Relaxed surfaces of Si2Cu11Au7 (C2/m)

Miller indices refer to the conventional cell with roughly a = 17.3 Å, b = 8.1 Å, c = 8.1 Å, beta = 103.5°. A slab's termination, or an adsorbate's site, needn't be the most stable one. Unless it was free, the lattice is the bulk crystal's, which may come from another functional.

A (100) slab (14 Au, 22 Cu and 4 Si atoms), relaxed in RPBE:
40
Lattice="8.1957 0 0 0 8.2079 0 0 0 20.8768" pbc="T T F"
Au 2.061 0 6.999
Au 6.159 0 7.101
Au 2.061 4.104 7.1
Au 4.203 2.145 7.168
Au 8.114 2.145 7.167
Au 4.203 6.063 7.168
Au 8.114 6.063 7.167
Cu 6.159 4.104 7.497
Cu 0.052 0 8.843
Cu 4.071 0 8.843
Cu 2.061 2.012 8.84
Cu 2.061 6.196 8.84
Cu 6.159 2.023 9.035
Cu 0.041 4.104 9.033
Cu 4.08 4.104 9.034
Cu 6.159 6.185 9.035
Si 2.061 0 10.438
Si 6.159 0 10.438
Cu 0.105 1.96 10.438
Cu 4.016 1.96 10.439
Si 2.061 4.104 10.438
Si 6.159 4.104 10.438
Cu 0.105 6.247 10.438
Cu 4.016 6.247 10.439
Cu 6.159 2.023 11.842
Cu 0.042 4.104 11.843
Cu 4.08 4.104 11.844
Cu 6.159 6.185 11.842
Cu 0.051 0 12.034
Cu 4.07 0 12.034
Cu 2.061 2.012 12.036
Cu 2.061 6.196 12.036
Cu 6.159 4.104 13.38
Au 4.203 2.145 13.71
Au 8.114 2.145 13.709
Au 4.203 6.063 13.71
Au 8.114 6.063 13.709
Au 6.159 0 13.776
Au 2.061 4.104 13.776
Au 2.061 0 13.878

A (100) slab with H added as an adsorbate (14 Au, 22 Cu, 1 H and 4 Si atoms), relaxed in RPBE with the first 24 atoms held:
41
Lattice="8.1957 0 0 0 8.2079 0 0 0 20.8768" pbc="T T F"
Au 2.061 0 5.749
Au 6.159 0 5.851
Au 4.203 2.145 5.918
Au 8.114 2.145 5.917
Au 2.061 4.104 5.85
Au 4.203 6.063 5.918
Au 8.114 6.063 5.917
Cu 6.159 4.104 6.247
Cu 0.052 0 7.593
Cu 4.071 0 7.593
Cu 2.061 2.012 7.59
Cu 2.061 6.196 7.59
Cu 6.159 2.023 7.785
Cu 0.041 4.104 7.783
Cu 4.08 4.104 7.784
Cu 6.159 6.185 7.785
Si 2.061 0 9.188
Si 6.159 0 9.188
Cu 0.105 1.96 9.188
Cu 4.016 1.96 9.189
Si 2.061 4.104 9.188
Si 6.159 4.104 9.188
Cu 0.105 6.247 9.188
Cu 4.016 6.247 9.189
Cu 6.154 2.023 10.581
Cu 0.042 4.107 10.582
Cu 4.121 4.114 10.601
Cu 6.146 6.142 10.6
Cu 0.031 0.031 10.782
Cu 2.027 2.028 10.786
Cu 2.061 6.207 10.778
Cu 4.05 8.206 10.776
Cu 6.163 4.098 12.225
Au 4.16 2.127 12.447
Au 8.127 6.101 12.447
Au 2.08 4.127 12.522
Au 4.17 6.09 12.484
Au 6.128 8.184 12.519
Au 2.007 0.045 12.635
Au 8.124 2.129 12.567
H 7.024 3.223 13.373

A (100) slab with H added as an adsorbate (14 Au, 22 Cu, 1 H and 4 Si atoms), relaxed in RPBE with the first 24 atoms held:
41
Lattice="8.1957 0 0 0 8.2079 0 0 0 20.8768" pbc="T T F"
Au 2.061 0 5.749
Au 6.159 0 5.851
Au 4.203 2.145 5.918
Au 8.114 2.145 5.917
Au 2.061 4.104 5.85
Au 4.203 6.063 5.918
Au 8.114 6.063 5.917
Cu 6.159 4.104 6.247
Cu 0.052 0 7.593
Cu 4.071 0 7.593
Cu 2.061 2.012 7.59
Cu 2.061 6.196 7.59
Cu 6.159 2.023 7.785
Cu 0.041 4.104 7.783
Cu 4.08 4.104 7.784
Cu 6.159 6.185 7.785
Si 2.061 0 9.188
Si 6.159 0 9.188
Cu 0.105 1.96 9.188
Cu 4.016 1.96 9.189
Si 2.061 4.104 9.188
Si 6.159 4.104 9.188
Cu 0.105 6.247 9.188
Cu 4.016 6.247 9.189
Cu 6.156 2.025 10.577
Cu 0.041 4.1 10.582
Cu 4.077 4.071 10.603
Cu 6.162 6.218 10.603
Cu 2.086 2 10.79
Cu 2.064 6.208 10.779
Cu 0.007 8.199 10.783
Cu 4.075 8.205 10.784
Cu 6.168 4.114 12.105
Au 8.144 2.142 12.442
Au 4.18 2.155 12.546
Au 2.059 4.109 12.521
Au 4.195 6.043 12.458
Au 8.12 6.054 12.466
Au 2.019 8.193 12.636
Au 6.196 8.16 12.644
H 5.198 1.079 13.555

A (100) slab with H added as an adsorbate (14 Au, 22 Cu, 1 H and 4 Si atoms), relaxed in RPBE with the first 24 atoms held:
41
Lattice="8.1957 0 0 0 8.2079 0 0 0 20.8768" pbc="T T F"
Au 2.061 0 5.749
Au 6.159 0 5.851
Au 4.203 2.145 5.918
Au 8.114 2.145 5.917
Au 2.061 4.104 5.85
Au 4.203 6.063 5.918
Au 8.114 6.063 5.917
Cu 6.159 4.104 6.247
Cu 0.052 0 7.593
Cu 4.071 0 7.593
Cu 2.061 2.012 7.59
Cu 2.061 6.196 7.59
Cu 6.159 2.023 7.785
Cu 0.041 4.104 7.783
Cu 4.08 4.104 7.784
Cu 6.159 6.185 7.785
Si 2.061 0 9.188
Si 6.159 0 9.188
Cu 0.105 1.96 9.188
Cu 4.016 1.96 9.189
Si 2.061 4.104 9.188
Si 6.159 4.104 9.188
Cu 0.105 6.247 9.188
Cu 4.016 6.247 9.189
Cu 4.071 4.104 10.547
Cu 6.167 2.021 10.588
Cu 8.194 4.104 10.597
Cu 6.167 6.186 10.588
Cu 0.07 0 10.782
Cu 4.086 0 10.826
Cu 2.072 2.001 10.788
Cu 2.072 6.207 10.788
Cu 6.181 4.104 12.195
Au 6.161 0 12.536
Au 8.123 2.11 12.47
Au 4.209 2.19 12.503
Au 1.969 4.104 12.517
Au 4.209 6.018 12.503
Au 8.123 6.098 12.47
Au 2.121 0 12.646
H 4.691 4.104 12.998

A (100) slab with O added as an adsorbate (14 Au, 22 Cu, 1 O and 4 Si atoms), relaxed in RPBE with the first 24 atoms held:
41
Lattice="8.1957 0 0 0 8.2079 0 0 0 20.8768" pbc="T T F"
Au 2.061 0 5.749
Au 6.159 0 5.851
Au 4.203 2.145 5.918
Au 8.114 2.145 5.917
Au 2.061 4.104 5.85
Au 4.203 6.063 5.918
Au 8.114 6.063 5.917
Cu 6.159 4.104 6.247
Cu 0.052 0 7.593
Cu 4.071 0 7.593
Cu 2.061 2.012 7.59
Cu 2.061 6.196 7.59
Cu 6.159 2.023 7.785
Cu 0.041 4.104 7.783
Cu 4.08 4.104 7.784
Cu 6.159 6.185 7.785
Si 2.061 0 9.188
Si 6.159 0 9.188
Cu 0.105 1.96 9.188
Cu 4.016 1.96 9.189
Si 2.061 4.104 9.188
Si 6.159 4.104 9.188
Cu 0.105 6.247 9.188
Cu 4.016 6.247 9.189
Cu 6.159 2.078 10.594
Cu 0.012 4.124 10.604
Cu 4.11 4.124 10.604
Cu 6.159 6.174 10.555
Cu 2.061 2.025 10.754
Cu 2.061 6.185 10.848
Cu 0.046 8.182 10.76
Cu 4.075 8.182 10.76
Cu 6.159 3.962 12.263
Au 6.158 0.145 12.5
Au 0.007 2.095 12.461
Au 4.114 2.095 12.461
Au 2.061 4.099 12.529
Au 4.219 6.13 12.523
Au 8.098 6.131 12.525
Au 2.06 8.172 12.631
O 6.161 5.385 13.465

A (100) slab with O added as an adsorbate (14 Au, 22 Cu, 1 O and 4 Si atoms), relaxed in RPBE with the first 24 atoms held:
41
Lattice="8.1957 0 0 0 8.2079 0 0 0 20.8768" pbc="T T F"
Au 2.061 0 5.749
Au 6.159 0 5.851
Au 4.203 2.145 5.918
Au 8.114 2.145 5.917
Au 2.061 4.104 5.85
Au 4.203 6.063 5.918
Au 8.114 6.063 5.917
Cu 6.159 4.104 6.247
Cu 0.052 0 7.593
Cu 4.071 0 7.593
Cu 2.061 2.012 7.59
Cu 2.061 6.196 7.59
Cu 6.159 2.023 7.785
Cu 0.041 4.104 7.783
Cu 4.08 4.104 7.784
Cu 6.159 6.185 7.785
Si 2.061 0 9.188
Si 6.159 0 9.188
Cu 0.105 1.96 9.188
Cu 4.016 1.96 9.189
Si 2.061 4.104 9.188
Si 6.159 4.104 9.188
Cu 0.105 6.247 9.188
Cu 4.016 6.247 9.189
Cu 6.177 2.046 10.601
Cu 0.015 4.081 10.608
Cu 4.131 4.112 10.595
Cu 6.149 6.129 10.596
Cu 0.043 0.035 10.778
Cu 4.08 0.008 10.751
Cu 2.027 2.021 10.79
Cu 2.056 6.184 10.753
Cu 6.099 4.173 12.285
Au 4.158 2.106 12.437
Au 8.159 6.113 12.435
Au 2.093 4.128 12.507
Au 4.13 6.131 12.468
Au 6.132 8.157 12.501
Au 2.054 0.011 12.62
Au 0.007 2.042 12.613
O 6.866 3.239 13.65

A (100) slab with O added as an adsorbate (14 Au, 22 Cu, 1 O and 4 Si atoms), relaxed in RPBE with the first 24 atoms held:
41
Lattice="8.1957 0 0 0 8.2079 0 0 0 20.8768" pbc="T T F"
Au 2.061 0 5.749
Au 6.159 0 5.851
Au 4.203 2.145 5.918
Au 8.114 2.145 5.917
Au 2.061 4.104 5.85
Au 4.203 6.063 5.918
Au 8.114 6.063 5.917
Cu 6.159 4.104 6.247
Cu 0.052 0 7.593
Cu 4.071 0 7.593
Cu 2.061 2.012 7.59
Cu 2.061 6.196 7.59
Cu 6.159 2.023 7.785
Cu 0.041 4.104 7.783
Cu 4.08 4.104 7.784
Cu 6.159 6.185 7.785
Si 2.061 0 9.188
Si 6.159 0 9.188
Cu 0.105 1.96 9.188
Cu 4.016 1.96 9.189
Si 2.061 4.104 9.188
Si 6.159 4.104 9.188
Cu 0.105 6.247 9.188
Cu 4.016 6.247 9.189
Cu 6.159 1.961 10.556
Cu 0.103 4.104 10.556
Cu 4.019 4.104 10.557
Cu 6.159 6.246 10.556
Cu 0.069 0 10.813
Cu 4.052 0 10.813
Cu 2.061 1.992 10.815
Cu 2.061 6.216 10.815
Cu 6.159 4.104 11.879
Au 6.159 0 12.544
Au 4.197 2.138 12.479
Au 8.121 2.138 12.479
Au 2.061 4.104 12.542
Au 4.197 6.069 12.479
Au 8.121 6.07 12.479
Au 2.061 0 12.682
O 6.159 4.104 13.64
